Relaxed point defects in SnSb3S3Br5 (P1)

Each is one defect in a periodic cell, named by the atoms that it adds and removes. Nearby atoms may have rearranged, and its site needn't be the most stable one. Unless it was free, the lattice is the bulk crystal's, which may come from another functional.

One interstitial Sn atom (Br20S12Sb12Sn5, charge +4), loosely relaxed in r2SCAN+rVV10:
49
Lattice="-8.4381 -8.0237 0.0273 -8.449 8.0343 0.0333 -0.0568 8.0252 -9.9051" pbc="T T T"
Br -9.801 4.071 -9.602
Br -9.885 7.959 -9.616
Br -1.444 8.21 -9.649
Br -9.893 12.1 -9.586
Br -4.388 5.962 -8.55
Sn -15.571 7.894 -8.6
Sn -7.124 8.296 -8.616
Sn -7.139 12.11 -8.594
Br -12.843 10.222 -8.539
Br -12.823 6.079 -8.294
Br -4.382 10.092 -8.317
Sn -7.309 4.072 -7.428
Br -8.512 -1.894 -6.911
Br -8.515 10.046 -6.901
Br -8.613 2.072 -6.567
Br -8.612 6.075 -6.569
Sb -11.753 4.102 -6.484
Sb -3.208 4.094 -6.46
Sb -3.226 8.161 -6.358
Sb -11.671 8.072 -6.327
S -5.596 0.106 -5.627
S -14.07 4.085 -5.614
S -5.561 4.071 -5.583
S -5.599 8.054 -5.621
S -11.385 2.081 -4.681
S -2.91 2.092 -4.724
S -11.392 6.103 -4.689
S -2.913 6.061 -4.731
Sb -13.79 2.01 -3.965
Sb -13.795 6.17 -3.952
Sb -5.193 2.001 -3.683
Sb -5.193 6.16 -3.684
Br -8.448 -3.951 -3.612
Br -8.419 0.017 -3.478
Br -8.429 8.134 -3.475
Br -8.416 4.079 -3.385
Br -12.533 0.019 -2.067
Br -4.096 0.098 -2.096
Br -4.085 4.072 -2.06
Br -12.519 4.09 -1.944
Sb -0.811 2.137 -1.761
Sb -9.248 -2.019 -1.729
Sb -9.191 2.043 -1.595
Sb -9.195 6.107 -1.6
S -6.906 -1.86 -0.982
S -15.356 1.987 -0.955
S -6.965 2.055 -0.705
S -6.969 6.1 -0.708
Sn -5.967 -3.956 -0.068

One interstitial Sn atom (Br20S12Sb12Sn5, charge +2), relaxed in r2SCAN+rVV10:
49
Lattice="-8.4381 -8.0237 0.0273 -8.449 8.0343 0.0333 -0.0568 8.0252 -9.9051" pbc="T T T"
Br -9.878 4.08 -9.594
Br -9.919 7.992 -9.615
Br -1.469 8.184 -9.649
Br -9.946 12.104 -9.596
Sn -15.565 7.973 -8.66
Sn -7.129 8.215 -8.684
Sn -7.195 12.108 -8.513
Br -12.857 6.165 -8.29
Br -4.278 6.19 -8.309
Br -12.734 9.991 -8.274
Br -4.415 10.02 -8.317
Sn -7.485 4.07 -7.585
Br -8.522 -1.911 -6.899
Br -8.528 10.068 -6.89
Br -8.694 2.012 -6.539
Br -8.678 6.137 -6.532
Sb -3.225 8.102 -6.457
Sb -11.723 4.085 -6.396
Sb -3.186 4.081 -6.356
Sb -11.678 8.102 -6.421
S -5.58 0.1 -5.618
S -14.084 4.085 -5.648
S -5.56 4.074 -5.563
S -5.577 8.044 -5.618
S -11.405 2.111 -4.705
S -2.893 2.093 -4.696
S -11.404 6.054 -4.705
S -2.9 6.061 -4.695
Sb -13.77 2.014 -3.954
Sb -13.769 6.153 -3.95
Sb -5.199 2.034 -3.735
Sb -5.209 6.122 -3.739
Br -8.4 -3.942 -3.581
Br -8.474 0.075 -3.524
Br -8.475 8.091 -3.519
Br -8.379 4.08 -3.392
Br -12.365 4.061 -2.237
Br -12.523 0.057 -2.09
Br -4.071 0.07 -2.117
Br -4.11 4.068 -2.041
Sb -9.222 -1.984 -1.719
Sb -0.775 2.114 -1.744
Sb -9.202 2.039 -1.624
Sb -9.205 6.12 -1.626
S -6.963 -1.823 -0.93
S -15.402 1.974 -0.895
S -6.994 2.052 -0.703
S -6.998 6.108 -0.701
Sn -5.648 -3.934 -0.098

One interstitial Sn atom (Br20S12Sb12Sn5, charge +3, atomic moments summing to 0.7 μB), relaxed in r2SCAN+rVV10:
49
Lattice="-8.4381 -8.0237 0.0273 -8.449 8.0343 0.0333 -0.0568 8.0252 -9.9051" pbc="T T T"
Br -1.455 8.203 -9.651
Br -9.798 4.075 -9.619
Br -9.899 7.967 -9.619
Br -9.925 12.102 -9.58
Sn -15.571 7.923 -8.605
Sn -7.129 8.267 -8.624
Sn -7.163 12.11 -8.595
Br -4.325 6.074 -8.371
Br -12.852 6.128 -8.3
Br -4.41 10.049 -8.324
Br -12.774 10.101 -8.339
Sn -7.327 4.07 -7.454
Br -8.51 -1.895 -6.904
Br -8.516 10.049 -6.895
Br -8.639 2.046 -6.549
Br -8.633 6.1 -6.547
Sb -11.738 4.099 -6.447
Sb -3.198 4.091 -6.418
Sb -11.677 8.106 -6.384
Sb -3.23 8.112 -6.419
S -5.587 0.108 -5.621
S -14.081 4.084 -5.647
S -5.588 8.049 -5.617
S -5.548 4.073 -5.535
S -11.397 2.103 -4.707
S -2.9 2.081 -4.709
S -11.397 6.071 -4.705
S -2.902 6.075 -4.71
Sb -13.777 2.024 -3.976
Sb -13.777 6.153 -3.968
Sb -5.186 2.004 -3.692
Sb -5.189 6.156 -3.693
Br -8.43 -3.949 -3.603
Br -8.455 0.069 -3.504
Br -8.461 8.091 -3.501
Br -8.404 4.078 -3.385
Br -12.522 0.055 -2.07
Br -4.079 0.065 -2.101
Br -12.45 4.081 -2.073
Br -4.081 4.072 -2.045
Sb -0.808 2.118 -1.768
Sb -9.249 -1.997 -1.738
Sb -9.209 2.043 -1.609
Sb -9.214 6.11 -1.613
S -6.935 -1.819 -0.998
S -15.382 1.956 -0.963
S -6.989 2.049 -0.703
S -6.993 6.107 -0.706
Sn -5.905 -3.948 -0.141

Br in place of one S atom (Br21S11Sb12Sn4, charge +1), relaxed in r2SCAN+rVV10:
48
Lattice="-8.4381 -8.0237 0.0273 -8.449 8.0343 0.0333 -0.0568 8.0252 -9.9051" pbc="T T T"
Br -9.969 4.083 -9.579
Br -1.526 8.083 -9.609
Br -9.944 8.163 -9.621
Br -9.944 12.034 -9.615
Sn -7.177 4.031 -8.647
Sn -15.623 8.174 -8.599
Br -12.831 6.059 -8.261
Br -4.383 6.093 -8.291
Sn -7.208 7.976 -8.306
Br -12.851 10.1 -8.256
Br -4.358 10.095 -8.268
Sn -7.202 12.257 -8.326
Br -8.565 2.072 -6.877
Br -8.546 -1.964 -6.801
Br -8.558 6.113 -6.799
Br -8.563 10.096 -6.789
Sb -11.678 4.106 -6.402
Sb -3.229 4.102 -6.435
Sb -11.666 8.111 -6.394
Sb -3.23 8.108 -6.429
S -5.558 0.05 -5.592
S -5.566 4.089 -5.593
S -5.559 8.08 -5.57
S -14.004 4.094 -5.54
S -11.356 2.077 -4.669
S -2.876 2.071 -4.722
S -11.331 6.109 -4.667
S -2.889 6.071 -4.698
Sb -5.205 2.076 -3.86
Sb -13.684 2.08 -3.769
Sb -5.208 6.049 -3.806
Sb -13.651 6.13 -3.774
Br -8.38 -3.954 -3.473
Br -8.466 0.114 -3.529
Br -8.468 4.04 -3.526
Br -8.387 8.103 -3.462
Br -4.092 0.075 -2.064
Br -4.092 4.057 -2.063
Br -12.528 0.088 -2.028
Br -12.521 4.05 -2.026
Sb -9.434 2.075 -1.857
Sb -0.751 2.072 -1.711
Sb -9.173 -1.943 -1.566
Sb -9.179 6.091 -1.557
Br -7.019 2.075 -0.88
S -6.997 -5.951 -0.721
S -6.99 -1.926 -0.665
S -6.995 6.079 -0.655

Br in place of one Sb atom (Br21S12Sb11Sn4, charge +2), loosely relaxed in r2SCAN+rVV10:
48
Lattice="-8.4381 -8.0237 0.0273 -8.449 8.0343 0.0333 -0.0568 8.0252 -9.9051" pbc="T T T"
S -6.594 2.066 -9.832
Br -10.268 3.857 -9.763
Br -1.822 8.308 -9.799
Br -9.907 8.018 -9.538
Br -9.911 12.173 -9.533
Sn -7.939 0.02 -8.835
Sn -7.949 4.108 -8.811
Sn -7.046 8.219 -8.609
Sn -7.062 11.988 -8.62
Br -4.58 10.101 -8.35
Br -4.385 5.875 -8.186
Br -12.827 6.291 -8.158
Br -12.618 10.105 -8.029
Br -8.337 -1.53 -6.871
Br -8.412 2.079 -6.936
Br -8.341 5.691 -6.869
Br -8.378 10.095 -6.895
Sb -11.753 4.186 -6.412
Sb -3.302 8.033 -6.433
Sb -3.172 4.064 -6.259
Sb -11.612 8.156 -6.215
S -14.058 4.113 -5.615
S -5.612 8.07 -5.648
S -5.504 0.136 -5.465
S -5.508 4.013 -5.464
S -11.271 2.079 -4.779
S -11.367 5.989 -4.593
S -2.924 6.2 -4.625
S -2.801 2.08 -4.458
Br -8.44 -3.548 -3.94
Sb -13.585 2.084 -3.887
Br -8.455 7.707 -3.932
Sb -13.726 6.061 -3.779
Sb -5.283 6.131 -3.809
Sb -5.154 2.079 -3.693
Br -8.338 4.118 -3.259
Br -8.325 0.025 -3.247
Br -12.621 0.168 -2.01
Br -12.614 3.981 -2.01
Sb -9.299 -2.118 -1.935
Br -4.277 -0.149 -1.925
Br -4.284 4.292 -1.927
Sb -9.315 6.257 -1.945
Br -16.134 2.089 -1.746
Sb -9.374 2.069 -1.356
S -7.14 -2.349 -0.668
S -7.149 6.476 -0.678
S -7.062 2.078 -0.617

Br in place of one Sb atom (Br21S12Sb11Sn4, charge -2), relaxed in r2SCAN+rVV10:
48
Lattice="-8.4381 -8.0237 0.0273 -8.449 8.0343 0.0333 -0.0568 8.0252 -9.9051" pbc="T T T"
Br -10 4.133 -9.667
Br -9.975 12.171 -9.599
Br -9.998 8.121 -9.528
Br -1.592 7.792 -9.21
Sn -7.403 4.088 -8.692
Sn -7.297 8.116 -8.655
Sn -7.355 0.089 -8.508
Sn -7.301 12.144 -8.543
Br -12.845 6.11 -8.193
Br -4.493 6.083 -8.192
Br -12.885 10.057 -8.237
Br -4.365 10.093 -8.233
Br -8.656 6.001 -6.995
Br -8.707 2.188 -6.772
Br -8.572 10.183 -6.798
Br -8.443 -2.074 -6.684
Sb -3.253 4.086 -6.38
Sb -11.715 8.109 -6.386
Sb -3.207 8.108 -6.436
Sb -11.627 4.099 -6.342
S -5.532 8.075 -5.561
S -5.575 0.074 -5.519
S -13.991 4.082 -5.521
S -5.592 4.07 -5.524
S -2.876 2.084 -4.67
S -2.858 6.056 -4.706
S -11.362 2.095 -4.634
S -11.346 6.093 -4.635
Br -8.065 7.414 -4.012
Sb -13.706 2.063 -3.774
Sb -13.697 6.073 -3.772
Sb -5.211 6.109 -3.799
Sb -5.195 2.082 -3.743
Br -8.208 -3.659 -3.52
Br -8.39 0.174 -3.494
Br -8.443 4.04 -3.374
Br -12.494 0.099 -2.022
Br -4.055 0.075 -2.01
Br -12.619 4.048 -1.973
Br -4.105 4.054 -2.008
Br -0.596 1.588 -1.849
Sb -9.182 -2.039 -1.709
Sb -9.117 6.531 -1.716
Sb -9.237 2.132 -1.625
S -7.168 -6.085 -0.714
S -7.017 -1.875 -0.683
S -7.042 2.076 -0.679
S -7.001 6.291 -0.669

Br in place of one Sb atom (Br21S12Sb11Sn4, charge -4), relaxed in r2SCAN+rVV10:
48
Lattice="-8.4381 -8.0237 0.0273 -8.449 8.0343 0.0333 -0.0568 8.0252 -9.9051" pbc="T T T"
Br -9.96 4.037 -9.686
Br -9.964 12.149 -9.676
Br -10.012 8.106 -9.639
Br -1.58 7.715 -9.077
Sn -7.177 0.278 -8.673
Sn -7.239 3.946 -8.716
Sn -7.373 12.336 -8.65
Sn -7.4 8.049 -8.634
Br -4.333 10.061 -8.262
Br -4.461 6.056 -8.153
Br -12.808 6.159 -8.161
Br -12.609 10.105 -8.126
Br -8.941 6.142 -6.954
Br -8.61 10.128 -6.84
Br -8.75 2.2 -6.743
Br -8.479 -2.194 -6.601
Sb -3.127 4.081 -6.358
Sb -3.175 8.123 -6.42
Sb -11.622 4.079 -6.327
Sb -11.586 8.097 -6.329
S -14.011 4.028 -5.581
S -5.52 4.07 -5.557
S -5.519 8.081 -5.579
S -5.522 0.126 -5.549
S -2.834 6.109 -4.662
S -11.359 2.104 -4.605
S -2.858 2.125 -4.648
S -11.404 6.06 -4.593
Br -7.977 7.489 -3.989
Sb -5.331 -1.919 -3.812
Sb -13.748 2.095 -3.834
Sb -5.225 2.127 -3.846
Sb -5.187 6.134 -3.769
Br -8.344 0.107 -3.518
Br -8.26 -3.892 -3.43
Br -8.277 3.98 -3.446
Br -4.318 -0.108 -1.978
Br -12.525 0.099 -2.029
Br -1.18 1.39 -1.954
Br -12.65 4.098 -2.04
Br -4.141 4.117 -1.974
Sb -9.207 -2.192 -1.675
Sb -9.146 2.141 -1.734
Sb -9.277 6.907 -1.704
S -7.041 -1.972 -0.688
S -7.028 2.035 -0.655
S -7.076 6.416 -0.697
S -6.75 -5.926 -0.43

Br in place of one Sb atom (Br21S12Sb11Sn4, charge +1, atomic moments summing to 0.7 μB), loosely relaxed in r2SCAN+rVV10:
48
Lattice="-8.4381 -8.0237 0.0273 -8.449 8.0343 0.0333 -0.0568 8.0252 -9.9051" pbc="T T T"
Br -1.811 8.289 -9.804
S -14.903 9.89 -9.769
Br -9.93 3.939 -9.721
Br -9.937 12.164 -9.555
Br -9.95 8.062 -9.548
Sn -7.947 0.039 -8.736
Sn -7.444 4.304 -8.686
Sn -7.172 8.166 -8.637
Sn -7.158 11.983 -8.647
Br -4.529 10.142 -8.362
Br -4.523 5.848 -8.263
Br -12.804 6.277 -8.17
Br -12.582 10.064 -8.022
Br -8.373 -1.657 -6.871
Br -8.501 1.913 -6.881
Br -8.463 10.143 -6.865
Br -8.521 5.876 -6.839
Sb -11.755 4.185 -6.475
Sb -3.339 8.074 -6.436
Sb -3.199 4.054 -6.274
Sb -11.587 8.129 -6.194
S -5.655 8.068 -5.656
S -14.064 4.112 -5.632
S -5.503 0.124 -5.49
S -5.546 4.015 -5.491
S -11.312 2.06 -4.801
S -2.944 6.189 -4.658
S -11.388 5.962 -4.601
S -2.825 2.113 -4.481
Sb -13.639 2.073 -3.914
Br -8.504 7.731 -3.855
Br -8.442 -3.591 -3.813
Sb -13.747 6.054 -3.795
Sb -5.282 6.119 -3.804
Sb -5.187 2.07 -3.716
Br -8.4 0.11 -3.334
Br -8.356 4.113 -3.296
Br -12.606 0.138 -2.054
Br -4.225 -0.101 -1.993
Br -12.655 3.964 -2.016
Br -4.222 4.271 -1.946
Sb -9.33 6.25 -1.877
Sb -9.293 -2.146 -1.795
Br -16.056 2.024 -1.665
Sb -9.341 2.038 -1.488
S -7.075 -2.077 -0.733
S -7.068 2.055 -0.65
S -7.187 6.444 -0.623

Br in place of one Sb atom (Br21S12Sb11Sn4, charge -1, atomic moments summing to 0.7 μB), relaxed in r2SCAN+rVV10:
48
Lattice="-8.4381 -8.0237 0.0273 -8.449 8.0343 0.0333 -0.0568 8.0252 -9.9051" pbc="T T T"
Br -9.815 3.767 -9.795
Br -1.599 8.123 -9.703
Br -10.033 8.12 -9.56
Br -10.004 12.11 -9.566
Sn -7.345 8.054 -8.654
Sn -7.561 -0.076 -8.583
Sn -7.297 12.004 -8.621
Sn -7.335 4.177 -8.487
Br -4.453 10.098 -8.335
Br -4.36 6.024 -8.211
Br -12.905 6.266 -8.234
Br -12.656 10.181 -8.028
Br -8.868 6.025 -6.929
Br -8.619 -1.907 -6.814
Br -8.612 1.943 -6.834
Br -8.592 10.149 -6.797
Sb -11.765 4.207 -6.479
Sb -3.265 8.139 -6.456
Sb -3.179 4.114 -6.266
Sb -11.645 8.169 -6.228
S -14.096 4.145 -5.633
S -5.602 8.101 -5.619
S -5.58 0.156 -5.528
S -5.551 4.115 -5.487
S -11.315 2.166 -4.775
S -11.474 6.033 -4.627
S -2.93 6.209 -4.636
S -2.869 2.102 -4.507
Sb -13.641 2.13 -3.902
Br -8.566 7.634 -3.889
Sb -5.381 -1.927 -3.834
Sb -5.266 6.167 -3.783
Br -8.408 -3.664 -3.659
Sb -5.229 2.113 -3.725
Br -8.428 0.124 -3.411
Br -8.393 4.017 -3.414
Br -12.538 0.191 -2.067
Br -4.214 -0.006 -2.022
Br -12.696 4.088 -2.018
Br -4.177 4.186 -1.97
Br -16.048 1.592 -1.783
Sb -9.3 6.205 -1.757
Sb -9.242 -2.224 -1.647
Sb -9.295 2.026 -1.627
S -7.056 -1.995 -0.662
S -7.087 2.03 -0.653
S -7.12 6.187 -0.689
S -14.851 1.936 -0.001

Br in place of one Sb atom (Br21S12Sb11Sn4, charge -3, atomic moments summing to 0.7 μB), loosely relaxed in r2SCAN+rVV10:
48
Lattice="-8.4381 -8.0237 0.0273 -8.449 8.0343 0.0333 -0.0568 8.0252 -9.9051" pbc="T T T"
Br -9.967 4.018 -9.699
Br -9.977 12.177 -9.657
Br -10.02 8.123 -9.589
Br -1.578 7.869 -9.172
Sn -7.368 4.038 -8.677
Sn -7.269 0.186 -8.57
Sn -7.372 8.093 -8.644
Sn -7.371 12.236 -8.611
Br -12.833 6.128 -8.183
Br -4.426 6.063 -8.166
Br -12.758 10.077 -8.167
Br -4.377 10.06 -8.223
Br -8.921 6.062 -7.042
Br -8.586 10.155 -6.828
Br -8.531 -2.148 -6.674
Br -8.703 2.218 -6.732
Sb -11.664 8.096 -6.354
Sb -3.176 8.112 -6.438
Sb -11.636 4.107 -6.336
Sb -3.173 4.094 -6.343
S -5.504 8.058 -5.568
S -5.557 0.085 -5.516
S -14.015 4.068 -5.543
S -5.545 4.079 -5.523
S -2.834 6.072 -4.669
S -11.376 2.109 -4.623
S -2.875 2.083 -4.646
S -11.377 6.068 -4.605
Br -8.001 7.284 -4.098
Sb -13.738 2.083 -3.814
Sb -5.215 2.113 -3.784
Sb -5.188 6.121 -3.763
Sb -13.735 6.093 -3.748
Br -8.239 -3.755 -3.481
Br -8.383 0.103 -3.493
Br -8.322 3.956 -3.41
Br -4.174 -0.019 -1.979
Br -12.506 0.109 -2.022
Br -0.74 1.446 -2.041
Br -12.643 4.062 -1.994
Br -4.12 4.059 -1.975
Sb -9.197 -2.104 -1.686
Sb -9.197 2.155 -1.687
Sb -9.172 6.868 -1.734
S -7.031 -1.925 -0.676
S -7.039 2.035 -0.659
S -7.041 6.399 -0.679
S -6.901 -5.955 -0.446

Br in place of one Sn atom (Br21S12Sb12Sn3, charge +1), relaxed in r2SCAN+rVV10:
48
Lattice="-8.4381 -8.0237 0.0273 -8.449 8.0343 0.0333 -0.0568 8.0252 -9.9051" pbc="T T T"
Br -1.703 8.086 -9.694
Br -9.922 3.95 -9.585
Br -9.934 8.09 -9.569
Br -9.93 12.222 -9.589
Br -15.347 8.093 -9.548
Sn -7.073 8.086 -8.755
Br -12.787 6.097 -8.259
Br -4.339 6.112 -8.258
Br -12.795 10.086 -8.258
Br -4.344 10.062 -8.252
Sn -7.221 4.018 -8.012
Sn -7.229 12.168 -8.015
Br -8.589 6.018 -6.762
Br -8.599 10.172 -6.761
Br -8.552 -1.939 -6.724
Br -8.546 2.076 -6.689
Sb -11.628 4.098 -6.399
Sb -3.178 4.09 -6.43
Sb -11.733 8.112 -6.448
Sb -3.161 8.104 -6.424
S -5.611 0.06 -5.651
S -13.998 4.044 -5.589
S -5.55 4.112 -5.619
S -5.501 8.086 -5.587
S -11.276 2.112 -4.674
S -2.953 2.089 -4.709
S -2.83 6.047 -4.702
S -11.399 6.073 -4.672
Sb -5.299 2.053 -3.889
Sb -13.745 6.107 -3.853
Sb -13.6 2.047 -3.809
Sb -5.153 6.11 -3.833
Br -8.406 0.059 -3.464
Br -8.61 8.094 -3.491
Br -8.245 -4.117 -3.267
Br -8.257 4.252 -3.27
Br -12.46 0.061 -2.057
Br -4.218 0.056 -2.13
Br -4.165 4.053 -2.051
Br -12.617 4.09 -2.017
Sb -1.082 2.018 -1.686
Sb -9.527 6.137 -1.664
Sb -9.103 -1.933 -1.565
Sb -9.104 2.063 -1.562
S -15.522 1.915 -0.857
S -7.082 6.245 -0.884
S -6.949 -1.95 -0.638
S -6.949 2.075 -0.64

Br in place of one Sn atom (Br21S12Sb12Sn3, charge +3), loosely relaxed in r2SCAN+rVV10:
48
Lattice="-8.4381 -8.0237 0.0273 -8.449 8.0343 0.0333 -0.0568 8.0252 -9.9051" pbc="T T T"
Br -1.703 8.106 -9.79
Br -15.28 8.378 -9.688
Br -10.331 12.047 -9.667
Br -10.212 4.016 -9.639
Br -9.865 7.98 -9.477
Sn -7.903 12.015 -8.726
Sn -7 7.974 -8.404
Br -13.066 10.519 -8.396
Br -4.306 6.278 -8.287
Br -12.863 5.931 -8.202
Br -4.324 10.134 -8.207
Sn -6.989 3.952 -8.06
Br -8.34 -2.231 -6.962
Br -8.452 2.222 -6.873
Br -8.431 5.91 -6.765
Br -8.424 10.233 -6.841
Sb -11.845 8.101 -6.485
Sb -11.661 4.154 -6.43
Sb -3.24 4.191 -6.431
Sb -11.595 0.162 -6.335
S -5.625 4.253 -5.754
S -5.709 0.088 -5.739
S -13.98 4.033 -5.556
S -5.483 8.181 -5.523
S -3 2.095 -4.809
S -2.839 6.077 -4.681
S -11.375 6.28 -4.733
S -11.237 2.111 -4.599
Sb -5.346 2.046 -3.957
Sb -13.744 6.144 -3.916
Sb -13.57 2.195 -3.787
Sb -5.123 6.225 -3.702
Br -8.412 3.954 -3.449
Br -8.286 -3.967 -3.31
Br -8.165 0.07 -3.271
Br -8.194 8.043 -3.214
Br -4.181 3.999 -2.174
Br -4.415 0.211 -2.116
Br -12.529 4.324 -2.118
Br -12.399 -0.097 -1.959
Sb -9.2 1.964 -1.731
Sb -0.976 2.07 -1.622
Sb -9.234 6.066 -1.637
Sb -9.113 -2.101 -1.33
S -7.112 -5.632 -0.48
S -7.096 5.664 -0.512
S -7.092 2.161 -0.437
S -6.921 -2.334 -0.218

Br in place of one Sn atom (Br21S12Sb12Sn3, charge -1), loosely relaxed in r2SCAN+rVV10:
48
Lattice="-8.4381 -8.0237 0.0273 -8.449 8.0343 0.0333 -0.0568 8.0252 -9.9051" pbc="T T T"
Br -1.552 8.076 -9.741
Br -9.998 12.093 -9.657
Br -9.994 3.99 -9.552
Br -9.979 8.033 -9.552
Br -15.209 8.79 -9.172
Sn -7.201 8.196 -8.617
Sn -7.25 12.359 -8.539
Br -4.382 10.068 -8.252
Sn -7.351 3.999 -8.154
Br -12.864 6.044 -8.236
Br -4.257 6.025 -8.2
Br -12.481 10.277 -8.148
Br -8.647 -1.952 -6.884
Br -8.625 10.083 -6.846
Br -8.553 6.047 -6.745
Br -8.798 2.198 -6.646
Sb -11.714 4.081 -6.41
Sb -3.064 4.127 -6.391
Sb -11.65 8.125 -6.342
Sb -3.161 8.101 -6.326
S -5.582 0.099 -5.674
S -14.058 4.049 -5.575
S -5.459 4.099 -5.579
S -5.549 8.05 -5.578
S -2.879 2.013 -4.649
S -11.375 2.091 -4.626
S -11.394 6.077 -4.65
S -2.842 6.162 -4.588
Sb -5.247 2.044 -3.889
Sb -13.745 6.079 -3.85
Sb -13.723 2.046 -3.819
Sb -5.185 6.098 -3.777
Br -8.439 3.928 -3.568
Br -8.339 -0.001 -3.488
Br -8.439 8.101 -3.503
Br -8.307 -4.041 -3.365
Br -4.231 0.008 -2.081
Br -4.06 4.033 -2.071
Br -12.619 0.111 -1.971
Br -12.658 4.109 -2.046
Sb -1.005 1.887 -1.692
Sb -9.151 1.997 -1.688
Sb -9.152 5.944 -1.666
Sb -9.122 -2.024 -1.525
S -7.081 -5.838 -0.893
S -6.988 5.867 -0.846
S -7.019 2.052 -0.683
S -6.993 -1.975 -0.548

Br in place of one Sn atom (Br21S12Sb12Sn3, charge -3), relaxed in r2SCAN+rVV10:
48
Lattice="-8.4381 -8.0237 0.0273 -8.449 8.0343 0.0333 -0.0568 8.0252 -9.9051" pbc="T T T"
Br -1.468 8.219 -9.778
Br -9.976 3.975 -9.653
Br -9.982 12.161 -9.656
Br -10.022 8.111 -9.57
Sn -7.307 12.322 -8.597
Sn -6.998 2.888 -8.461
Sn -7.353 7.94 -8.532
Br -15.083 8.354 -8.518
Br -12.698 5.947 -8.196
Br -4.286 5.981 -8.206
Br -4.398 10.162 -8.213
Br -12.434 10.311 -8.168
Br -8.863 -1.993 -6.904
Br -8.691 6.113 -6.834
Br -8.617 10.119 -6.839
Br -8.995 2.157 -6.626
Sb -11.678 4.052 -6.376
Sb -3.069 4.18 -6.375
Sb -11.608 8.048 -6.253
Sb -3.202 8.134 -6.338
S -5.484 4.07 -5.564
S -5.613 8.066 -5.612
S -5.548 0.03 -5.508
S -14.037 4.123 -5.505
S -11.407 2.029 -4.605
S -2.864 1.994 -4.617
S -11.356 6.102 -4.564
S -2.937 6.215 -4.598
Sb -5.303 6.124 -3.857
Sb -5.269 -1.913 -3.777
Sb -5.201 2.085 -3.8
Br -8.541 -3.699 -3.693
Sb -13.762 2.083 -3.744
Br -8.444 3.989 -3.591
Br -8.358 8.044 -3.582
Br -8.362 0.113 -3.527
Br -4.094 4.076 -2.075
Br -12.701 0.104 -1.959
Br -4.208 0.054 -1.963
Br -12.517 4.014 -2.027
Sb -0.794 2.129 -1.765
Sb -9.137 2.102 -1.686
Sb -9.135 -1.977 -1.61
Sb -9.123 6.156 -1.649
S -6.991 -5.606 -1.205
S -6.966 5.935 -0.843
S -7.012 -1.933 -0.668
S -7.032 2.101 -0.64

Br in place of one Sn atom (Br21S12Sb12Sn3, charge +2, atomic moments summing to 0.7 μB), loosely relaxed in r2SCAN+rVV10:
48
Lattice="-8.4381 -8.0237 0.0273 -8.449 8.0343 0.0333 -0.0568 8.0252 -9.9051" pbc="T T T"
Br -1.633 8.127 -9.73
Br -15.201 8.397 -9.697
Br -10.074 4.049 -9.6
Br -10.346 12.058 -9.637
Br -9.922 8.058 -9.529
Sn -7.914 12.02 -8.719
Sn -7.049 7.875 -8.629
Br -4.396 6.171 -8.287
Br -12.82 6.004 -8.187
Br -4.358 10.156 -8.219
Br -12.894 10.267 -8.184
Sn -7.07 3.947 -8.042
Br -8.32 -2.187 -6.981
Br -8.415 10.247 -6.858
Br -8.511 2.141 -6.795
Br -8.481 6.03 -6.786
Sb -11.663 4.141 -6.406
Sb -3.223 4.104 -6.381
Sb -11.776 8.08 -6.417
Sb -3.2 8.175 -6.403
S -5.64 0.068 -5.636
S -5.567 4.182 -5.601
S -5.519 8.129 -5.551
S -13.985 4.063 -5.544
S -2.928 2.071 -4.712
S -2.825 6.112 -4.689
S -11.285 2.091 -4.638
S -11.367 6.188 -4.649
Sb -5.274 2.059 -3.859
Sb -13.613 2.148 -3.798
Sb -13.728 6.126 -3.84
Sb -5.118 6.185 -3.75
Br -8.452 4.018 -3.474
Br -8.346 -3.958 -3.354
Br -8.253 0.164 -3.373
Br -8.224 8.011 -3.219
Br -4.113 4.018 -2.088
Br -12.553 4.172 -2.062
Br -12.408 0.023 -2.012
Br -4.315 0.161 -2.045
Sb -9.272 2.017 -1.751
Sb -0.966 2.118 -1.578
Sb -9.258 6.088 -1.628
Sb -9.194 -1.983 -1.499
S -7.034 -5.657 -0.597
S -7.004 -2.097 -0.564
S -7.137 2.193 -0.497
S -7.103 5.655 -0.533

Br in place of one Sn atom (Br21S12Sb12Sn3, charge -2, atomic moments summing to 0.7 μB), loosely relaxed in r2SCAN+rVV10:
48
Lattice="-8.4381 -8.0237 0.0273 -8.449 8.0343 0.0333 -0.0568 8.0252 -9.9051" pbc="T T T"
Br -1.575 8.147 -9.795
Br -9.985 12.142 -9.674
Br -9.949 3.904 -9.609
Br -10.004 8.077 -9.571
Br -15.221 8.617 -8.703
Sn -7.28 12.292 -8.599
Sn -7.305 7.968 -8.515
Sn -7.158 3.316 -8.378
Br -12.757 5.99 -8.233
Br -4.229 6.059 -8.183
Br -4.378 10.1 -8.207
Br -12.452 10.337 -8.172
Br -8.752 -1.997 -6.87
Br -8.627 6.095 -6.832
Br -8.626 10.101 -6.846
Br -8.899 2.221 -6.535
Sb -11.688 4.074 -6.404
Sb -3.041 4.178 -6.374
Sb -11.603 0.109 -6.281
Sb -11.621 8.082 -6.317
S -5.565 0.094 -5.644
S -14.048 4.092 -5.556
S -5.461 4.105 -5.586
S -5.568 8.066 -5.577
S -2.879 2.005 -4.652
S -11.4 2.087 -4.583
S -11.385 6.108 -4.624
S -2.882 6.195 -4.566
Sb -5.236 2.084 -3.863
Sb -13.751 2.082 -3.785
Sb -13.751 6.128 -3.841
Sb -5.242 6.108 -3.807
Br -8.417 4.005 -3.557
Br -8.408 8.079 -3.582
Br -8.427 -3.873 -3.547
Br -8.347 0.032 -3.488
Br -4.255 0.05 -2.054
Br -4.068 4.031 -2.075
Br -12.681 0.12 -1.955
Br -12.636 4.115 -2.045
Sb -0.895 1.981 -1.74
Sb -9.134 2.052 -1.659
Sb -9.119 6.067 -1.679
Sb -9.105 -2.008 -1.569
S -15.472 2.189 -1.012
S -6.969 5.946 -0.829
S -6.987 -1.992 -0.609
S -7.019 2.075 -0.65
